Relaxed point defects in Cu2MoO4 (Fddd)

Each is one defect in a periodic cell, named by the atoms that it adds and removes. Nearby atoms may have rearranged, and its site needn't be the most stable one. Unless it was free, the lattice is the bulk crystal's, which may come from another functional.

Ge in place of one Mo atom (Cu20GeMo9O40, charge -2), loosely relaxed in r2SCAN:
70
Lattice="0 0 9.9495 -8.9169 -4.63 4.9747 4.4584 -9.26 4.9747" pbc="T T T"
O -2.307 -2.379 2.173
Cu -1.071 -1.05 2.299
Cu 0.978 -3.352 2.548
O -0.022 -6.684 4.824
O -2.224 -4.919 4.813
Cu 1.285 -7.944 4.921
Cu -3.559 -3.685 4.917
Cu -0.942 -1.046 4.939
O -6.909 -4.422 5.012
Cu -5.654 -5.725 5.15
O 0.206 -2.468 5.076
Mo -3.375 -8.117 6.238
Mo 1.149 -3.436 6.237
O -4.322 -9.159 7.317
O -2.305 -7.143 7.276
O 0.071 -4.398 7.279
Cu -1.133 -5.756 7.384
Cu 1.197 -8.197 7.521
Cu -3.377 -3.431 7.523
O -0.055 -9.503 7.592
O -6.571 -6.796 7.618
O -2.154 -2.099 7.583
O -0.097 -0.177 7.645
O 2.283 -6.755 7.663
O -4.504 -4.84 7.66
Mo -1.103 -10.437 8.693
Mo -5.575 -5.799 8.709
Mo -1.121 -1.155 8.688
O -2.045 -9.35 9.742
O -6.565 -4.782 9.747
O -0.184 -2.237 9.747
O -0.13 -11.449 9.791
O -4.626 -6.827 9.817
Cu -3.367 -8.126 9.885
Cu 1.11 -3.491 9.885
O -4.237 -11.766 9.978
Cu -1.106 -5.77 10.016
Cu -5.494 -10.465 10.125
O 2.189 -9.06 10.096
O 0.17 -7.058 10.13
O -2.403 -4.504 10.128
O -4.403 -2.485 10.097
O -6.73 -9.134 10.26
Ge -3.345 -12.718 11.191
Mo 1.138 -8.123 11.176
Mo -3.363 -3.433 11.177
O 0.093 -9.191 12.121
Cu -1.162 -10.505 12.25
O 2.082 -7.164 12.346
O -6.813 -7.03 12.288
O -4.294 -13.622 12.4
O -2.402 -11.82 12.407
O -4.309 -4.388 12.351
Cu -3.187 -8.263 12.496
Cu -5.637 -5.643 12.47
O -4.581 -9.418 12.601
O -1.995 -6.9 12.612
O -0.23 -4.698 12.623
Mo -5.572 -10.42 13.689
Mo -1.117 -5.801 13.693
Cu -3.367 -12.752 14.188
O -4.582 -11.426 14.737
O -6.533 -9.403 14.797
O 2.35 -9.41 14.751
Cu -1.237 -10.468 14.878
O -2.42 -9.077 15.029
O -4.426 -7.063 15.234
Cu -5.517 -10.53 17.45
O -2.125 -11.411 17.596
Cu -3.328 -12.752 18.146

Ge in place of one Mo atom (Cu20GeMo9O40, atomic moments summing to 2 μB), loosely relaxed in r2SCAN:
70
Lattice="0 0 9.9495 -8.9169 -4.63 4.9747 4.4584 -9.26 4.9747" pbc="T T T"
O -2.318 -2.387 2.206
Cu -1.074 -1.054 2.306
Cu 1.059 -3.421 2.543
O -0.051 -6.721 4.818
O -2.184 -4.869 4.795
Cu 1.219 -8.012 4.922
Cu -3.464 -3.586 4.915
O -6.917 -4.41 4.992
Cu -1.06 -1.155 4.97
Cu -5.673 -5.729 5.138
O 0.17 -2.499 5.07
Mo -3.383 -8.102 6.221
Mo 1.139 -3.455 6.218
O -4.342 -9.13 7.307
O -2.335 -7.127 7.272
O 0.091 -4.415 7.285
Cu -1.139 -5.756 7.374
Cu 1.179 -8.174 7.531
Cu -3.361 -3.447 7.531
O -6.553 -6.796 7.562
O 2.31 -6.76 7.593
O -4.533 -4.827 7.577
O -0.065 -9.481 7.675
O -2.141 -2.119 7.672
O -0.099 -0.168 7.719
Mo -5.56 -5.801 8.65
Mo -1.098 -10.423 8.761
Mo -1.123 -1.165 8.762
O -6.566 -4.781 9.686
O -2.058 -9.364 9.816
O -4.605 -6.799 9.763
O -0.158 -2.213 9.825
O -0.137 -11.427 9.871
Cu -3.34 -8.088 9.865
Cu 1.134 -3.48 9.858
O -4.241 -11.785 9.955
Cu -1.127 -5.788 10.034
Cu -5.487 -10.466 10.11
O 2.16 -9.091 10.122
O 0.158 -7.076 10.131
O -2.405 -4.497 10.144
O -4.399 -2.479 10.116
O -6.737 -9.138 10.223
Ge -3.356 -12.72 11.192
Mo 1.124 -8.124 11.191
Mo -3.366 -3.438 11.197
O 0.086 -9.173 12.167
Cu -1.179 -10.488 12.264
O 2.086 -7.152 12.337
O -6.817 -7.042 12.264
O -4.281 -13.631 12.417
O -2.418 -11.813 12.414
Cu -5.597 -5.702 12.419
O -4.327 -4.394 12.362
O -4.568 -9.436 12.525
Cu -3.208 -8.236 12.495
O -2.022 -6.871 12.606
O -0.175 -4.741 12.603
Mo -5.566 -10.416 13.624
Mo -1.107 -5.797 13.682
Cu -3.33 -12.728 14.11
O -4.567 -11.431 14.673
O -6.523 -9.403 14.726
O 2.354 -9.428 14.834
Cu -1.182 -10.416 14.932
O -2.412 -9.073 15.032
O -4.422 -7.057 15.19
Cu -5.583 -10.454 17.394
O -2.123 -11.419 17.668
Cu -3.32 -12.757 18.22

Ge in place of one Mo atom (Cu20GeMo9O40, charge -1, atomic moments summing to 1 μB), loosely relaxed in r2SCAN:
70
Lattice="0 0 9.9495 -8.9169 -4.63 4.9747 4.4584 -9.26 4.9747" pbc="T T T"
O -2.309 -2.374 2.175
Cu -1.071 -1.045 2.305
Cu 0.976 -3.349 2.549
O -0.016 -6.681 4.821
O -2.226 -4.925 4.813
Cu 1.287 -7.945 4.907
Cu -3.555 -3.685 4.907
O -6.917 -4.411 4.993
Cu -0.98 -1.083 4.958
Cu -5.658 -5.715 5.143
O 0.205 -2.472 5.074
Mo -3.379 -8.107 6.232
Mo 1.151 -3.441 6.232
O -4.328 -9.149 7.311
O -2.312 -7.139 7.275
O 0.077 -4.397 7.281
Cu -1.135 -5.753 7.381
Cu 1.206 -8.193 7.513
Cu -3.376 -3.441 7.515
O -0.043 -9.499 7.637
O -6.575 -6.788 7.594
O 2.298 -6.753 7.629
O -4.517 -4.841 7.628
O -2.162 -2.102 7.625
O -0.092 -0.177 7.674
Mo -1.093 -10.432 8.722
Mo -5.572 -5.805 8.683
Mo -1.128 -1.161 8.716
O -6.568 -4.781 9.724
O -0.14 -11.454 9.821
O -2.039 -9.358 9.772
O -4.622 -6.829 9.783
O -0.187 -2.229 9.777
Cu -3.355 -8.12 9.882
Cu 1.098 -3.498 9.88
O -4.236 -11.78 9.96
Cu -1.104 -5.768 10.022
Cu -5.494 -10.475 10.114
O 2.184 -9.067 10.101
O 0.174 -7.06 10.133
O -2.405 -4.501 10.134
O -4.403 -2.481 10.102
O -6.725 -9.137 10.256
Ge -3.345 -12.716 11.193
Mo 1.137 -8.123 11.181
Mo -3.364 -3.431 11.182
O 0.093 -9.19 12.128
Cu -1.167 -10.501 12.256
O -6.806 -7.035 12.283
O -4.284 -13.62 12.418
O -2.409 -11.819 12.42
O 2.089 -7.167 12.35
Cu -5.613 -5.666 12.443
O -4.313 -4.381 12.36
Cu -3.185 -8.264 12.497
O -4.576 -9.425 12.579
O -1.991 -6.901 12.611
O -0.234 -4.694 12.621
Mo -5.574 -10.416 13.664
Mo -1.115 -5.801 13.692
Cu -3.365 -12.754 14.174
O -4.582 -11.434 14.712
O -6.536 -9.403 14.763
O 2.364 -9.406 14.781
Cu -1.221 -10.449 14.908
O -2.422 -9.076 15.03
O -4.431 -7.057 15.224
Cu -5.539 -10.504 17.422
O -2.128 -11.415 17.63
Cu -3.328 -12.753 18.167
